Relaxed structures from a DFT study of In at the Σ9 (114)[1-10] symmetric tilt grain boundary in bcc Mo

They can include metastable forms and reference structures, such as a clean host or a free molecule. Learned potentials proposed many of the starting structures, and made any amorphous part.

A periodic cell (InMo143), relaxed in r2SCAN with the first 20 atoms held:
144
Lattice="8.9117 0 0 0 9.4523 0 0 0 27.2938" pbc="T T T"
Mo 1.114 3.699 0.082
Mo 5.57 3.699 0.082
Mo 3.342 8.425 0.082
Mo 7.798 8.425 0.082
Mo 1.114 1.07 0.304
Mo 5.57 1.07 0.304
Mo 3.342 5.796 0.304
Mo 7.798 5.796 0.304
Mo 3.342 3.192 1.466
Mo 7.798 3.192 1.466
Mo 1.114 7.918 1.466
Mo 5.57 7.918 1.466
Mo 3.342 0.528 25.355
Mo 7.798 0.528 25.355
Mo 1.114 5.255 25.355
Mo 5.57 5.255 25.355
Mo 3.342 3.078 26.033
Mo 7.798 3.078 26.033
Mo 1.114 7.804 26.033
Mo 5.57 7.804 26.033
Mo 3.342 0.623 2.085
Mo 7.798 0.623 2.085
Mo 1.113 5.349 2.085
Mo 5.569 5.35 2.085
Mo 1.114 2.657 2.858
Mo 5.571 2.657 2.857
Mo 3.342 7.384 2.856
Mo 7.798 7.383 2.856
Mo 1.114 0.057 3.551
Mo 5.57 0.056 3.554
Mo 3.342 4.783 3.554
Mo 7.798 4.782 3.554
Mo 3.341 2.124 4.345
Mo 7.797 2.124 4.345
Mo 1.113 6.85 4.345
Mo 5.57 6.85 4.344
Mo 1.114 4.248 5.043
Mo 5.569 4.247 5.043
Mo 3.342 8.974 5.043
Mo 7.798 8.974 5.043
Mo 1.114 1.616 5.807
Mo 5.57 1.617 5.806
Mo 3.342 6.342 5.805
Mo 7.796 6.343 5.805
Mo 3.341 3.725 6.52
Mo 7.798 3.725 6.52
Mo 1.113 8.451 6.516
Mo 5.569 8.453 6.52
Mo 3.342 1.08 7.312
Mo 7.794 1.079 7.312
Mo 1.112 5.803 7.313
Mo 5.569 5.806 7.314
Mo 1.112 3.189 8.012
Mo 5.567 3.192 8.017
Mo 3.339 7.918 8.013
Mo 7.798 7.918 8.014
Mo 1.112 0.568 8.766
Mo 5.567 0.565 8.768
Mo 3.339 5.29 8.765
Mo 7.796 5.29 8.766
Mo 3.343 2.683 9.487
Mo 7.793 2.683 9.486
Mo 1.112 7.408 9.478
Mo 5.568 7.409 9.489
Mo 3.347 0.021 10.273
Mo 7.789 0.021 10.274
Mo 1.112 4.748 10.275
Mo 5.568 4.75 10.282
Mo 1.112 2.136 10.984
Mo 5.569 2.137 10.982
Mo 3.345 6.875 10.975
Mo 7.792 6.876 10.975
Mo 3.376 4.188 11.678
Mo 7.761 4.188 11.678
Mo 1.113 8.879 11.66
Mo 5.569 8.912 11.703
Mo 3.343 1.604 12.378
Mo 7.796 1.604 12.378
Mo 1.113 6.358 12.368
Mo 5.569 6.371 12.382
Mo 1.114 0.812 13.732
Mo 5.569 1.005 13.728
In 1.112 3.637 13.731
Mo 3.354 5.75 13.739
Mo 7.784 5.75 13.739
Mo 5.566 3.629 13.907
Mo 3.362 8.356 13.924
Mo 7.768 8.356 13.927
Mo 3.332 1.541 15.109
Mo 7.803 1.54 15.109
Mo 1.112 6.279 15.143
Mo 5.567 6.291 15.111
Mo 3.371 4.124 15.798
Mo 7.763 4.123 15.797
Mo 1.11 8.808 15.799
Mo 5.566 8.841 15.754
Mo 1.112 2.071 16.509
Mo 5.567 2.059 16.509
Mo 3.344 6.791 16.534
Mo 7.789 6.791 16.533
Mo 1.111 4.667 17.232
Mo 5.567 4.664 17.207
Mo 3.345 9.394 17.21
Mo 7.788 9.394 17.211
Mo 3.344 2.597 18.012
Mo 7.791 2.598 18.011
Mo 1.112 7.325 18.018
Mo 5.567 7.322 18.008
Mo 1.111 0.481 18.712
Mo 5.567 0.476 18.711
Mo 3.337 5.201 18.728
Mo 7.798 5.201 18.728
Mo 1.112 3.093 19.479
Mo 5.568 3.099 19.471
Mo 3.337 7.828 19.478
Mo 7.798 7.828 19.477
Mo 3.342 0.988 20.182
Mo 7.794 0.988 20.183
Mo 1.112 5.714 20.186
Mo 5.568 5.715 20.181
Mo 3.34 3.633 20.981
Mo 7.797 3.633 20.981
Mo 1.113 8.358 20.982
Mo 5.569 8.361 20.979
Mo 1.112 1.519 21.685
Mo 5.568 1.519 21.685
Mo 3.343 6.247 21.69
Mo 7.795 6.247 21.69
Mo 1.113 4.143 22.438
Mo 5.569 4.141 22.438
Mo 3.341 8.87 22.437
Mo 7.796 8.87 22.437
Mo 3.341 2.021 23.152
Mo 7.797 2.021 23.152
Mo 1.113 6.748 23.153
Mo 5.569 6.748 23.152
Mo 3.342 4.682 23.943
Mo 7.798 4.682 23.943
Mo 1.114 9.408 23.944
Mo 5.57 9.408 23.94
Mo 1.114 2.558 24.651
Mo 5.57 2.557 24.653
Mo 3.342 7.284 24.654
Mo 7.798 7.284 24.654

A periodic cell (InMo143), relaxed in r2SCAN with the first 20 atoms held:
144
Lattice="8.9117 0 0 0 9.4523 0 0 0 27.2938" pbc="T T T"
Mo 1.114 3.699 0.082
Mo 5.57 3.699 0.082
Mo 3.342 8.425 0.082
Mo 7.798 8.425 0.082
Mo 1.114 1.07 0.304
Mo 5.57 1.07 0.304
Mo 3.342 5.796 0.304
Mo 7.798 5.796 0.304
Mo 3.342 3.192 1.466
Mo 7.798 3.192 1.466
Mo 1.114 7.918 1.466
Mo 5.57 7.918 1.466
Mo 3.342 0.528 25.355
Mo 7.798 0.528 25.355
Mo 1.114 5.255 25.355
Mo 5.57 5.255 25.355
Mo 3.342 3.078 26.033
Mo 7.798 3.078 26.033
Mo 1.114 7.804 26.033
Mo 5.57 7.804 26.033
Mo 3.342 0.625 2.085
Mo 7.798 0.625 2.086
Mo 1.114 5.351 2.082
Mo 5.571 5.352 2.082
Mo 1.115 2.661 2.857
Mo 5.571 2.66 2.857
Mo 3.343 7.386 2.86
Mo 7.799 7.386 2.86
Mo 1.115 0.06 3.553
Mo 5.571 0.06 3.553
Mo 3.344 4.785 3.555
Mo 7.799 4.785 3.555
Mo 3.343 2.129 4.344
Mo 7.799 2.129 4.344
Mo 1.114 6.855 4.341
Mo 5.571 6.854 4.341
Mo 1.116 4.254 5.042
Mo 5.571 4.254 5.042
Mo 3.343 8.977 5.043
Mo 7.799 8.978 5.042
Mo 1.115 1.623 5.804
Mo 5.571 1.622 5.804
Mo 3.343 6.346 5.812
Mo 7.798 6.346 5.812
Mo 3.343 3.731 6.522
Mo 7.799 3.731 6.524
Mo 1.115 8.458 6.517
Mo 5.57 8.457 6.517
Mo 3.343 1.085 7.308
Mo 7.799 1.086 7.309
Mo 1.115 5.816 7.303
Mo 5.57 5.816 7.303
Mo 1.115 3.201 8.009
Mo 5.57 3.201 8.009
Mo 3.342 7.922 8.019
Mo 7.798 7.926 8.012
Mo 1.115 0.572 8.768
Mo 5.569 0.571 8.767
Mo 3.342 5.294 8.784
Mo 7.798 5.292 8.783
Mo 3.343 2.688 9.489
Mo 7.798 2.687 9.493
Mo 1.115 7.417 9.483
Mo 5.571 7.417 9.483
Mo 3.343 0.024 10.263
Mo 7.799 0.035 10.266
Mo 1.113 4.768 10.265
Mo 5.572 4.769 10.265
Mo 5.572 2.15 10.969
Mo 1.113 2.15 10.969
Mo 3.344 6.885 10.995
Mo 7.8 6.915 10.963
Mo 3.343 4.181 11.725
Mo 7.799 4.189 11.721
Mo 1.123 8.919 11.705
Mo 5.565 8.919 11.704
Mo 3.345 1.587 12.364
Mo 7.8 1.608 12.369
Mo 1.125 6.362 12.379
Mo 5.563 6.362 12.379
Mo 1.153 3.682 13.397
Mo 5.531 3.68 13.401
Mo 1.136 1.037 13.72
Mo 5.554 1.036 13.721
Mo 7.8 5.863 13.658
Mo 3.345 5.752 13.773
Mo 7.799 8.384 13.943
Mo 3.338 8.353 13.951
Mo 7.799 1.366 15.106
Mo 3.344 1.584 15.105
Mo 1.099 6.255 15.142
Mo 5.588 6.255 15.142
In 7.798 4.045 15.617
Mo 1.135 8.81 15.739
Mo 5.548 8.811 15.738
Mo 3.343 4.123 15.805
Mo 1.104 2.083 16.497
Mo 5.582 2.084 16.496
Mo 3.342 6.798 16.518
Mo 7.798 6.799 16.537
Mo 3.342 9.408 17.194
Mo 7.797 9.378 17.209
Mo 1.155 4.678 17.28
Mo 5.53 4.678 17.279
Mo 3.343 2.588 18.011
Mo 7.799 2.572 18.035
Mo 1.122 7.329 18.014
Mo 5.562 7.329 18.014
Mo 1.12 0.471 18.701
Mo 5.564 0.471 18.701
Mo 3.342 5.205 18.732
Mo 7.798 5.194 18.706
Mo 1.121 3.098 19.478
Mo 5.563 3.098 19.477
Mo 3.342 7.826 19.474
Mo 7.798 7.834 19.48
Mo 3.342 0.987 20.181
Mo 7.798 0.987 20.184
Mo 1.109 5.721 20.204
Mo 5.575 5.721 20.204
Mo 3.343 3.632 20.98
Mo 7.798 3.629 20.986
Mo 1.11 8.362 20.978
Mo 5.574 8.361 20.978
Mo 1.116 1.517 21.682
Mo 5.57 1.517 21.682
Mo 3.342 6.246 21.681
Mo 7.798 6.242 21.672
Mo 1.113 4.143 22.438
Mo 5.572 4.143 22.438
Mo 3.342 8.869 22.436
Mo 7.799 8.868 22.44
Mo 3.342 2.022 23.15
Mo 7.798 2.021 23.149
Mo 1.115 6.748 23.16
Mo 5.571 6.748 23.161
Mo 3.343 4.681 23.946
Mo 7.799 4.68 23.945
Mo 1.116 9.41 23.941
Mo 5.57 9.409 23.939
Mo 7.799 7.284 24.644
Mo 1.115 2.556 24.652
Mo 5.571 2.555 24.653
Mo 3.343 7.282 24.652

A periodic cell (InMo143), relaxed in r2SCAN with the first 20 atoms held:
144
Lattice="8.9117 0 0 0 9.4523 0 0 0 27.2938" pbc="T T T"
Mo 1.114 3.699 0.082
Mo 5.57 3.699 0.082
Mo 3.342 8.425 0.082
Mo 7.798 8.425 0.082
Mo 1.114 1.07 0.304
Mo 5.57 1.07 0.304
Mo 3.342 5.796 0.304
Mo 7.798 5.796 0.304
Mo 3.342 3.192 1.466
Mo 7.798 3.192 1.466
Mo 1.114 7.918 1.466
Mo 5.57 7.918 1.466
Mo 3.342 0.528 25.355
Mo 7.798 0.528 25.355
Mo 1.114 5.255 25.355
Mo 5.57 5.255 25.355
Mo 3.342 3.078 26.033
Mo 7.798 3.078 26.033
Mo 1.114 7.804 26.033
Mo 5.57 7.804 26.033
Mo 3.343 0.621 2.086
Mo 7.799 0.623 2.081
Mo 1.116 5.35 2.083
Mo 5.569 5.349 2.083
Mo 1.116 2.653 2.854
Mo 5.571 2.654 2.854
Mo 3.344 7.381 2.859
Mo 7.799 7.379 2.864
Mo 1.116 0.055 3.552
Mo 5.571 0.056 3.552
Mo 3.343 4.779 3.551
Mo 7.799 4.779 3.551
Mo 3.343 2.12 4.345
Mo 7.799 2.121 4.345
Mo 1.115 6.847 4.337
Mo 5.57 6.847 4.336
Mo 1.114 4.244 5.037
Mo 5.572 4.244 5.038
Mo 3.343 8.968 5.044
Mo 7.799 8.968 5.037
Mo 1.117 1.611 5.805
Mo 5.569 1.611 5.806
Mo 3.343 6.335 5.813
Mo 7.8 6.329 5.822
Mo 3.343 3.72 6.521
Mo 7.799 3.715 6.513
Mo 1.112 8.447 6.515
Mo 5.573 8.446 6.514
Mo 3.343 1.07 7.313
Mo 7.797 1.069 7.3
Mo 1.109 5.803 7.291
Mo 5.576 5.804 7.291
Mo 1.12 3.185 8.003
Mo 5.565 3.185 8.004
Mo 3.342 7.908 8.019
Mo 7.798 7.915 8.006
Mo 1.121 0.552 8.77
Mo 5.563 0.552 8.771
Mo 3.342 5.284 8.763
Mo 7.798 5.273 8.795
Mo 7.799 2.644 9.453
Mo 3.343 2.661 9.485
Mo 1.12 7.405 9.476
Mo 5.565 7.405 9.477
Mo 1.151 4.755 10.22
Mo 5.534 4.755 10.22
Mo 3.342 0.026 10.29
Mo 7.799 9.446 10.252
Mo 1.104 2.144 10.985
Mo 5.584 2.143 10.985
Mo 3.344 6.875 10.997
Mo 7.799 6.874 10.972
Mo 3.343 4.182 11.668
Mo 1.137 8.875 11.701
Mo 5.549 8.875 11.703
In 7.798 4.075 11.872
Mo 7.8 1.391 12.372
Mo 3.344 1.644 12.384
Mo 1.115 6.329 12.351
Mo 5.574 6.328 12.352
Mo 1.135 1.018 13.727
Mo 5.552 1.021 13.727
Mo 3.343 5.742 13.726
Mo 7.801 5.887 13.81
Mo 3.34 8.345 13.898
Mo 1.149 3.659 14.08
Mo 5.531 3.663 14.086
Mo 7.794 8.397 14.119
Mo 3.341 1.541 15.124
Mo 7.797 1.573 15.109
Mo 1.12 6.284 15.122
Mo 5.562 6.283 15.121
Mo 3.34 4.12 15.762
Mo 7.796 4.141 15.757
Mo 1.117 8.855 15.761
Mo 5.565 8.854 15.759
Mo 1.11 2.086 16.517
Mo 5.571 2.085 16.517
Mo 3.341 6.806 16.521
Mo 7.796 6.828 16.557
Mo 1.108 4.688 17.233
Mo 5.573 4.688 17.234
Mo 3.341 9.409 17.22
Mo 7.796 9.417 17.23
Mo 3.341 2.611 18.01
Mo 7.797 2.61 18.006
Mo 1.114 7.336 18.017
Mo 5.568 7.336 18.016
Mo 1.116 0.487 18.712
Mo 5.566 0.487 18.712
Mo 3.341 5.211 18.713
Mo 7.797 5.21 18.713
Mo 1.114 3.111 19.475
Mo 5.569 3.111 19.476
Mo 3.341 7.837 19.479
Mo 7.797 7.843 19.485
Mo 3.341 0.999 20.189
Mo 7.797 1.002 20.191
Mo 1.114 5.728 20.194
Mo 5.569 5.728 20.195
Mo 3.342 3.641 20.98
Mo 7.798 3.643 20.98
Mo 1.115 8.37 20.981
Mo 5.569 8.37 20.98
Mo 1.113 1.528 21.686
Mo 5.57 1.528 21.687
Mo 3.342 6.254 21.686
Mo 7.798 6.254 21.687
Mo 1.115 4.15 22.438
Mo 5.57 4.15 22.437
Mo 3.342 8.877 22.438
Mo 7.798 8.877 22.44
Mo 3.342 2.027 23.155
Mo 7.798 2.028 23.155
Mo 1.114 6.754 23.157
Mo 5.57 6.754 23.157
Mo 3.343 4.686 23.943
Mo 7.798 4.686 23.943
Mo 1.114 9.412 23.942
Mo 5.571 9.412 23.942
Mo 1.115 2.561 24.651
Mo 5.57 2.56 24.652
Mo 3.343 7.287 24.652
Mo 7.799 7.286 24.654

A periodic cell (InMo143), relaxed in r2SCAN with the first 20 atoms held:
144
Lattice="8.9117 0 0 0 9.4523 0 0 0 27.2938" pbc="T T T"
Mo 1.114 3.699 0.082
Mo 5.57 3.699 0.082
Mo 3.342 8.425 0.082
Mo 7.798 8.425 0.082
Mo 1.114 1.07 0.304
Mo 5.57 1.07 0.304
Mo 3.342 5.796 0.304
Mo 7.798 5.796 0.304
Mo 3.342 3.192 1.466
Mo 7.798 3.192 1.466
Mo 1.114 7.918 1.466
Mo 5.57 7.918 1.466
Mo 3.342 0.528 25.355
Mo 7.798 0.528 25.355
Mo 1.114 5.255 25.355
Mo 5.57 5.255 25.355
Mo 3.342 3.078 26.033
Mo 7.798 3.078 26.033
Mo 1.114 7.804 26.033
Mo 5.57 7.804 26.033
Mo 3.342 0.619 2.087
Mo 7.798 0.619 2.086
Mo 1.114 5.347 2.083
Mo 5.57 5.346 2.083
Mo 1.116 2.651 2.858
Mo 5.571 2.651 2.857
Mo 3.343 7.377 2.859
Mo 7.799 7.378 2.859
Mo 1.115 0.049 3.555
Mo 5.571 0.05 3.554
Mo 3.344 4.774 3.556
Mo 7.799 4.774 3.554
Mo 3.343 2.115 4.342
Mo 7.799 2.115 4.341
Mo 1.115 6.841 4.341
Mo 5.571 6.842 4.341
Mo 1.115 4.238 5.039
Mo 5.571 4.238 5.039
Mo 3.344 8.961 5.043
Mo 7.8 8.962 5.043
Mo 1.117 1.601 5.807
Mo 5.57 1.601 5.807
Mo 3.343 6.328 5.811
Mo 7.799 6.328 5.808
Mo 3.343 3.71 6.522
Mo 7.799 3.711 6.517
Mo 1.115 8.436 6.519
Mo 5.57 8.436 6.519
Mo 3.343 1.06 7.309
Mo 7.798 1.061 7.302
Mo 1.114 5.791 7.302
Mo 5.571 5.791 7.302
Mo 1.115 3.175 8.005
Mo 5.57 3.175 8.006
Mo 3.342 7.897 8.018
Mo 7.798 7.897 8.015
Mo 1.114 0.537 8.778
Mo 5.569 0.537 8.779
Mo 3.341 5.264 8.785
Mo 7.797 5.268 8.778
Mo 3.342 2.653 9.489
Mo 7.798 2.66 9.475
Mo 1.119 7.384 9.486
Mo 5.565 7.384 9.486
Mo 1.116 4.734 10.261
Mo 5.568 4.734 10.261
Mo 3.342 9.448 10.286
Mo 7.798 9.444 10.26
Mo 1.117 2.126 10.951
Mo 5.566 2.125 10.952
Mo 3.342 6.844 10.985
Mo 7.798 6.852 10.981
Mo 3.343 4.158 11.737
Mo 7.798 4.162 11.719
Mo 1.103 8.881 11.739
Mo 5.583 8.881 11.741
Mo 7.798 1.591 12.328
Mo 3.341 1.595 12.364
Mo 1.112 6.313 12.375
Mo 5.574 6.314 12.376
Mo 1.067 3.689 13.441
Mo 5.615 3.692 13.44
Mo 3.34 8.371 13.523
Mo 1.031 1.047 13.711
Mo 5.655 1.048 13.711
Mo 7.797 8.389 13.725
Mo 3.343 5.748 13.763
Mo 7.8 5.759 13.766
In 3.343 1.486 15.11
Mo 7.798 1.623 15.116
Mo 1.104 6.331 15.117
Mo 5.583 6.33 15.118
Mo 3.343 4.208 15.798
Mo 7.797 4.172 15.791
Mo 1.121 8.885 15.768
Mo 5.563 8.884 15.765
Mo 1.041 2.114 16.535
Mo 5.642 2.114 16.536
Mo 3.342 6.823 16.497
Mo 7.798 6.85 16.503
Mo 1.112 4.713 17.21
Mo 5.571 4.713 17.21
Mo 7.797 9.42 17.2
Mo 3.342 9.359 17.333
Mo 3.341 2.614 17.956
Mo 7.798 2.638 18.024
Mo 1.102 7.347 18.005
Mo 5.582 7.347 18.005
Mo 1.103 0.504 18.729
Mo 5.58 0.504 18.73
Mo 3.342 5.236 18.726
Mo 7.798 5.228 18.723
Mo 1.121 3.129 19.48
Mo 5.564 3.128 19.48
Mo 3.341 7.841 19.478
Mo 7.797 7.85 19.473
Mo 3.341 1.019 20.199
Mo 7.798 1.012 20.178
Mo 1.117 5.739 20.179
Mo 5.567 5.739 20.178
Mo 3.343 3.643 20.959
Mo 7.798 3.653 20.978
Mo 1.115 8.377 20.979
Mo 5.569 8.378 20.979
Mo 1.114 1.539 21.686
Mo 5.571 1.54 21.686
Mo 3.342 6.258 21.696
Mo 7.798 6.264 21.688
Mo 1.114 4.156 22.44
Mo 5.571 4.156 22.44
Mo 3.342 8.882 22.432
Mo 7.798 8.885 22.437
Mo 3.342 2.034 23.156
Mo 7.798 2.03 23.153
Mo 1.113 6.758 23.152
Mo 5.572 6.758 23.152
Mo 3.342 4.689 23.934
Mo 7.799 4.689 23.943
Mo 1.116 9.416 23.944
Mo 5.569 9.415 23.944
Mo 1.115 2.563 24.652
Mo 5.571 2.563 24.652
Mo 3.343 7.286 24.66
Mo 7.799 7.288 24.654

A periodic cell (InMo143), relaxed in r2SCAN with the first 20 atoms held:
144
Lattice="8.9117 0 0 0 9.4523 0 0 0 27.2938" pbc="T T T"
Mo 1.114 3.699 0.082
Mo 5.57 3.699 0.082
Mo 3.342 8.425 0.082
Mo 7.798 8.425 0.082
Mo 1.114 1.07 0.304
Mo 5.57 1.07 0.304
Mo 3.342 5.796 0.304
Mo 7.798 5.796 0.304
Mo 3.342 3.192 1.466
Mo 7.798 3.192 1.466
Mo 1.114 7.918 1.466
Mo 5.57 7.918 1.466
Mo 3.342 0.528 25.355
Mo 7.798 0.528 25.355
Mo 1.114 5.255 25.355
Mo 5.57 5.255 25.355
Mo 3.342 3.078 26.033
Mo 7.798 3.078 26.033
Mo 1.114 7.804 26.033
Mo 5.57 7.804 26.033
Mo 3.343 0.626 2.086
Mo 7.798 0.626 2.087
Mo 1.114 5.35 2.089
Mo 5.571 5.352 2.086
Mo 1.116 2.662 2.857
Mo 5.571 2.663 2.859
Mo 3.342 7.387 2.86
Mo 7.8 7.388 2.86
Mo 1.115 0.063 3.553
Mo 5.571 0.063 3.553
Mo 3.343 4.788 3.555
Mo 7.799 4.787 3.555
Mo 3.342 2.131 4.348
Mo 7.798 2.131 4.347
Mo 1.114 6.857 4.345
Mo 5.57 6.857 4.346
Mo 5.571 4.256 5.046
Mo 3.342 8.982 5.045
Mo 7.799 8.981 5.045
Mo 1.115 4.257 5.051
Mo 1.114 1.629 5.804
Mo 5.57 1.625 5.806
Mo 3.344 6.35 5.809
Mo 7.797 6.351 5.81
Mo 3.344 3.735 6.525
Mo 7.796 3.735 6.523
Mo 1.115 8.46 6.52
Mo 5.57 8.464 6.52
Mo 3.338 1.093 7.314
Mo 7.801 1.094 7.314
Mo 1.113 5.809 7.315
Mo 5.569 5.818 7.315
Mo 1.113 3.202 8.031
Mo 5.569 3.207 8.014
Mo 3.342 7.929 8.018
Mo 7.795 7.93 8.018
Mo 1.113 0.584 8.754
Mo 5.568 0.585 8.77
Mo 3.339 5.302 8.78
Mo 7.798 5.301 8.78
Mo 3.332 2.703 9.496
Mo 7.806 2.704 9.495
Mo 1.113 7.412 9.471
Mo 5.569 7.42 9.485
Mo 3.35 0.035 10.27
Mo 7.788 0.035 10.27
Mo 1.113 4.763 10.3
Mo 5.569 4.772 10.28
Mo 1.114 2.159 11.008
Mo 5.57 2.181 10.963
Mo 3.349 6.888 11
Mo 7.791 6.888 11
Mo 1.113 8.88 11.584
Mo 3.347 4.199 11.726
Mo 7.791 4.2 11.724
Mo 5.569 8.921 11.677
Mo 3.411 1.647 12.366
Mo 7.727 1.649 12.366
Mo 1.114 6.391 12.379
Mo 5.57 6.392 12.373
In 1.113 1.027 13.72
Mo 5.569 1.04 13.725
Mo 3.354 5.773 13.732
Mo 7.784 5.772 13.732
Mo 5.565 3.672 13.931
Mo 1.112 3.825 13.898
Mo 3.314 8.401 14.074
Mo 7.821 8.4 14.07
Mo 3.401 1.54 15.125
Mo 7.736 1.54 15.124
Mo 1.112 6.267 15.123
Mo 5.568 6.283 15.115
Mo 3.348 4.112 15.733
Mo 7.787 4.112 15.733
Mo 1.112 8.801 15.82
Mo 5.569 8.828 15.755
Mo 1.113 2.058 16.475
Mo 5.569 2.072 16.537
Mo 3.346 6.785 16.514
Mo 7.791 6.784 16.515
Mo 1.113 4.664 17.209
Mo 5.568 4.661 17.208
Mo 3.351 9.393 17.235
Mo 7.786 9.392 17.234
Mo 3.333 2.597 18.006
Mo 7.804 2.598 18.006
Mo 1.113 7.301 18.025
Mo 5.569 7.314 18.014
Mo 1.113 0.474 18.722
Mo 5.569 0.472 18.71
Mo 3.337 5.192 18.707
Mo 7.801 5.192 18.706
Mo 1.113 3.091 19.455
Mo 5.569 3.098 19.472
Mo 3.341 7.822 19.475
Mo 7.798 7.823 19.474
Mo 3.338 0.991 20.189
Mo 7.8 0.991 20.189
Mo 1.113 5.706 20.191
Mo 5.57 5.712 20.184
Mo 3.345 3.631 20.979
Mo 7.795 3.631 20.98
Mo 1.114 8.354 20.976
Mo 5.57 8.36 20.978
Mo 1.114 1.52 21.686
Mo 5.57 1.516 21.685
Mo 3.343 6.243 21.685
Mo 7.795 6.243 21.684
Mo 1.114 4.142 22.429
Mo 5.57 4.142 22.435
Mo 3.341 8.868 22.436
Mo 7.799 8.868 22.436
Mo 3.342 2.021 23.154
Mo 7.798 2.021 23.154
Mo 1.114 6.747 23.155
Mo 5.57 6.747 23.153
Mo 3.342 4.68 23.942
Mo 7.799 4.681 23.942
Mo 1.114 9.407 23.94
Mo 5.571 9.407 23.941
Mo 1.115 2.557 24.652
Mo 5.571 2.557 24.651
Mo 3.342 7.283 24.651
Mo 7.8 7.283 24.651

A periodic cell (InMo143), relaxed in r2SCAN with the first 20 atoms held:
144
Lattice="8.9117 0 0 0 9.4523 0 0 0 27.2938" pbc="T T T"
Mo 1.114 3.699 0.082
Mo 5.57 3.699 0.082
Mo 3.342 8.425 0.082
Mo 7.798 8.425 0.082
Mo 1.114 1.07 0.304
Mo 5.57 1.07 0.304
Mo 3.342 5.796 0.304
Mo 7.798 5.796 0.304
Mo 3.342 3.192 1.466
Mo 7.798 3.192 1.466
Mo 1.114 7.918 1.466
Mo 5.57 7.918 1.466
Mo 3.342 0.528 25.355
Mo 7.798 0.528 25.355
Mo 1.114 5.255 25.355
Mo 5.57 5.255 25.355
Mo 3.342 3.078 26.033
Mo 7.798 3.078 26.033
Mo 1.114 7.804 26.033
Mo 5.57 7.804 26.033
Mo 3.341 0.625 2.087
Mo 7.797 0.624 2.086
Mo 1.113 5.35 2.083
Mo 5.569 5.349 2.083
Mo 1.114 2.658 2.859
Mo 5.569 2.658 2.859
Mo 3.342 7.382 2.851
Mo 7.797 7.383 2.855
Mo 1.114 0.056 3.554
Mo 5.568 0.056 3.553
Mo 3.34 4.782 3.562
Mo 7.796 4.782 3.555
Mo 3.339 2.125 4.341
Mo 7.795 2.121 4.343
Mo 1.11 6.848 4.343
Mo 5.568 6.848 4.342
Mo 1.11 4.245 5.038
Mo 5.568 4.244 5.039
Mo 3.339 8.971 5.047
Mo 7.795 8.973 5.041
Mo 1.11 1.615 5.808
Mo 5.566 1.615 5.807
Mo 3.338 6.334 5.796
Mo 7.794 6.34 5.805
Mo 3.337 3.713 6.539
Mo 7.793 3.723 6.522
Mo 1.11 8.447 6.521
Mo 5.564 8.448 6.52
Mo 3.336 1.085 7.294
Mo 7.792 1.077 7.312
Mo 1.112 5.805 7.313
Mo 5.56 5.805 7.313
Mo 1.113 3.193 8.008
Mo 5.557 3.193 8.008
Mo 3.335 7.905 8.012
Mo 7.791 7.914 8.015
Mo 1.096 0.56 8.762
Mo 5.573 0.56 8.761
Mo 3.335 5.294 8.763
Mo 7.79 5.283 8.768
Mo 3.334 2.661 9.535
Mo 7.791 2.684 9.471
Mo 1.095 7.394 9.491
Mo 5.575 7.394 9.491
Mo 3.335 9.406 10.159
Mo 7.791 0.011 10.283
Mo 1.104 4.758 10.277
Mo 5.565 4.756 10.277
Mo 1.038 2.151 10.955
Mo 5.633 2.151 10.955
Mo 3.335 6.864 10.996
Mo 7.79 6.89 10.99
Mo 3.334 4.245 11.677
Mo 7.79 4.197 11.693
Mo 1.113 8.914 11.713
Mo 5.557 8.913 11.712
In 3.336 1.531 12.394
Mo 7.791 1.64 12.376
Mo 1.094 6.355 12.379
Mo 5.576 6.353 12.379
Mo 3.335 5.732 13.726
Mo 7.791 5.742 13.722
Mo 1.021 1.021 13.777
Mo 5.65 1.018 13.777
Mo 7.788 8.372 13.835
Mo 1.061 3.663 14.04
Mo 5.601 3.662 14.042
Mo 3.332 8.357 13.971
Mo 3.333 1.544 15.135
Mo 1.105 6.265 15.117
Mo 5.563 6.265 15.117
Mo 7.789 1.548 15.161
Mo 3.334 4.106 15.749
Mo 1.094 8.827 15.749
Mo 5.573 8.827 15.75
Mo 7.789 4.111 15.765
Mo 1.109 2.065 16.541
Mo 5.558 2.065 16.541
Mo 3.334 6.783 16.51
Mo 7.79 6.786 16.514
Mo 1.109 4.667 17.23
Mo 5.559 4.667 17.23
Mo 3.334 9.385 17.206
Mo 7.79 9.379 17.226
Mo 3.335 2.586 18.007
Mo 7.791 2.593 18.02
Mo 1.112 7.317 18.009
Mo 5.558 7.316 18.009
Mo 1.107 0.465 18.715
Mo 5.563 0.465 18.715
Mo 3.335 5.191 18.709
Mo 7.791 5.195 18.714
Mo 1.109 3.095 19.483
Mo 5.564 3.096 19.484
Mo 3.336 7.818 19.471
Mo 7.792 7.818 19.474
Mo 3.337 0.981 20.184
Mo 7.793 0.981 20.19
Mo 1.108 5.712 20.191
Mo 5.565 5.712 20.191
Mo 3.338 3.628 20.977
Mo 7.794 3.628 20.982
Mo 1.111 8.354 20.981
Mo 5.566 8.354 20.981
Mo 1.111 1.515 21.687
Mo 5.566 1.515 21.687
Mo 3.338 6.241 21.683
Mo 7.794 6.242 21.686
Mo 1.112 4.141 22.439
Mo 5.567 4.141 22.44
Mo 3.34 8.865 22.436
Mo 7.795 8.865 22.437
Mo 3.34 2.019 23.153
Mo 7.795 2.019 23.154
Mo 1.112 6.746 23.155
Mo 5.567 6.746 23.155
Mo 3.341 4.678 23.939
Mo 7.798 4.679 23.941
Mo 1.114 9.407 23.941
Mo 5.569 9.406 23.942
Mo 3.342 7.281 24.65
Mo 1.115 2.555 24.654
Mo 5.569 2.555 24.653
Mo 7.798 7.282 24.651
